Relaxed structures: CoPbO6At

Films of CoPbO6At with (11-20) faces were cut to different thicknesses. Each has the bulk's composition, and bare surfaces. Indices refer to the conventional cell of the ordered crystal (P312). The in-plane lattice was held at the bulk's, and all atoms relaxed.

CoPbO6At (P312), relaxed in PBEsol:
{"group": "P312", "cell": {"a": 5.221, "c": 5.236}, "sites": [["At", "1f", "2/3", "1/3", 0.5], ["Co", "1d", "1/3", "2/3", 0.5], ["O", "6l", 0.0302, 0.3871, 0.7076], ["Pb", "1a", 0, 0, 0]]}

The (11-20) surface of CoPbO6At (P312), 5.2 Å film, relaxed in r2SCAN:
18
Lattice="5.42 0 0 0 8.9642 0 0 0 17.7875" pbc="T T F"
O 4.393 6.082 6.808
O 3.985 2.672 7.091
At 3.077 7.473 7.248
O 4.342 0.089 7.402
O 1.892 0.304 7.942
Co 3.191 1.506 8.011
Pb 5.092 4.376 8.162
O 1.487 6.115 8.235
O 1.964 2.759 8.605
O 3.456 7.241 9.182
O 3.933 1.633 9.553
Pb 0.328 8.858 9.625
O 3.528 4.786 9.846
Co 2.229 5.988 9.777
O 1.078 4.571 10.386
At 2.343 2.991 10.54
O 1.435 7.154 10.696
O 1.027 1.6 10.979

The (11-20) surface of CoPbO6At (P312), 5.2 Å film, relaxed in PBEsol:
18
Lattice="5.2369 0 0 0 9.0417 0 0 0 17.7875" pbc="T T F"
O 4.264 6.147 6.75
O 3.864 2.695 7.062
At 2.956 7.537 7.256
O 4.223 0.107 7.407
O 1.801 0.285 7.989
Co 3.072 1.518 7.982
Pb 4.959 4.409 8.105
O 1.413 6.191 8.263
O 1.839 2.757 8.583
O 3.397 7.278 9.204
O 3.824 1.67 9.525
Pb 0.277 8.929 9.683
O 3.436 4.806 9.799
Co 2.164 6.039 9.806
O 1.014 4.628 10.381
At 2.281 3.016 10.532
O 1.373 7.215 10.725
O 0.973 1.626 11.038

The (11-20) surface of CoPbO6At (P312), 7.8 Å film, spin-polarized, relaxed in r2SCAN:
27
Lattice="5.42 0 0 0 8.9642 0 0 0 20.3969" pbc="T T F"
O 3.281 2.548 6.666
O 4.272 6.256 6.742
O 3.869 0.1 7.079
At 2.775 7.373 7.42
Pb 5.37 4.596 7.727
Co 2.802 1.427 7.762
O 1.667 0.121 8.228
O 1.582 2.651 8.582
O 1.589 6.076 8.663
O 3.895 1.716 9.128
O 3.668 7.325 9.259
O 3.792 4.649 9.497
At 2.71 3.064 10.198
Co 2.71 6.03 10.198
Pb 0 8.801 10.198
O 1.628 4.649 10.9
O 1.752 7.325 11.138
O 1.525 1.716 11.268
O 3.831 6.076 11.734
O 3.838 2.651 11.815
O 3.753 0.121 12.169
Co 2.618 1.427 12.635
Pb 0.05 4.596 12.67
At 2.645 7.373 12.977
O 1.552 0.1 13.318
O 2.139 2.548 13.731
O 1.148 6.256 13.655
